Relaxed structures from a DFT study of gaseous BeCl2; name: beryllium dichloride

They can include metastable forms and fragments. An ion may have rearranged or come apart. Learned potentials proposed many of the starting structures.

The neutral form of BeCl2 (1 Be and 2 Cl atoms, singlet), relaxed in ωB97X-D3(BJ):
3
pbc="F F F"
Be 0 0 0
Cl -1.552 0.351 0.848
Cl 1.552 -0.351 -0.848

The cation of BeCl2 (1 Be and 2 Cl atoms, charge +1, doublet), relaxed in ωB97X-D3(BJ):
3
pbc="F F F"
Be 0.05 -0.012 -0.027
Cl -1.623 0.372 0.862
Cl 1.573 -0.36 -0.835

The anion of BeCl2 (1 Be and 2 Cl atoms, charge -1, doublet), relaxed in ωB97X-D3(BJ):
3
pbc="F F F"
Be -0.28 -0.476 -0.325
Cl -1.32 0.57 0.935
Cl 1.6 -0.094 -0.611
